Crystal record: Ca4GaTaO8 (Cmmm)

This crystal was derived from Ba4GaTaO8 (Cmmm; itself a constructed crystal) by replacing Ba by Ca.

r2SCAN: meta-GGA DFT (VASP), gave the structure
HSE06: hybrid DFT (VASP), at the r2SCAN geometry
PBEsol: plane-wave DFT (VASP), relaxed for itself

Computing times, on virtual CPUs of a shared Intel Xeon server
Method | k-points | One run
r2SCAN (VASP) | 5×5×5 | 4.1 min on 2 CPUs
PBEsol (VASP) | 5×5×5 | 5 min on 1 CPU
MS0 (VASP) | 5×5×5 | 4.6 min on 2 CPUs
mBJ (VASP) | 5×5×5 | 4.4 min on 2 CPUs
HSE06 (VASP) | 3×3×3 | 6.5 min on 16 CPUs
One run is the wall time to compute the 14-atom cell from scratch, at fixed geometry with those k-points, plus any analysis of its bands, orbitals and charges, which differs between methods.

A machine-learned potential finds that this structure, once disturbed, distorts and gains at least 43 meV per atom. Optical values are for the mean permittivity over polarisations, from direct transitions, broadened by 0.1 eV or more, and lack excitons, local fields and phonons. They have a k-mesh of their own (8×8×8), which can leave them a few per cent off. For HSE06 they come from the transitions of r2SCAN, all moved by the difference between the direct gaps, which can jump by a few tenths of an eV where that gap changes its k-point or its bands. The onset of absorption is not the band gap. In tests on known crystals, it was typically 23% too low in PBEsol and 8% too low in r2SCAN, but 9% too high with the hybrid HSE06. In tests on transparent crystals, the index at 589 nm was typically 11% too high in PBEsol and 6% too high in r2SCAN, and 3 or 4% off with the hybrid HSE06.

Band gap (eV): r2SCAN gives 4.11, HSE06 gives 5.17, PBEsol gives 3.61
Formation energy (eV/atom): r2SCAN gives −3.055, PBEsol gives −2.868
Volume per atom (Å³): r2SCAN gives 12.81, PBEsol gives 12.69
Onset of strong absorption (10 per μm), in eV: r2SCAN gives 4.63, HSE06 gives 5.62, PBEsol gives 4.13
Reflectance at 589 nm (%): r2SCAN gives 11.8, HSE06 gives 10.3, PBEsol gives 14.0

In r2SCAN the gap is indirect; the valence edge is mainly O p; the conduction edge is mainly Ta d and Ca d.

At 0 K, the machine-learned potential MACE-MPA-0 finds it unstable, with imaginary vibration at the zone centre (down to 165i cm⁻¹).

The crystal is orthorhombic (Cmmm). Its primitive cell in POSCAR format:
Ca4GaTaO8
1.0
2.7363 -6.0023 0
2.7363 6.0023 0
0 0 5.4616
O Ga Ca Ta
8 1 4 1
Direct
0.834 0.166 0
0.166 0.834 0
0.6674 0.3326 0.5
0.3326 0.6674 0.5
0.2483 0.2483 0.2504
0.7517 0.7517 0.7496
0.7517 0.7517 0.2504
0.2483 0.2483 0.7496
0 0 0
0.6504 0.3496 0
0.3496 0.6504 0
0.8549 0.1451 0.5
0.1451 0.8549 0.5
0.5 0.5 0.5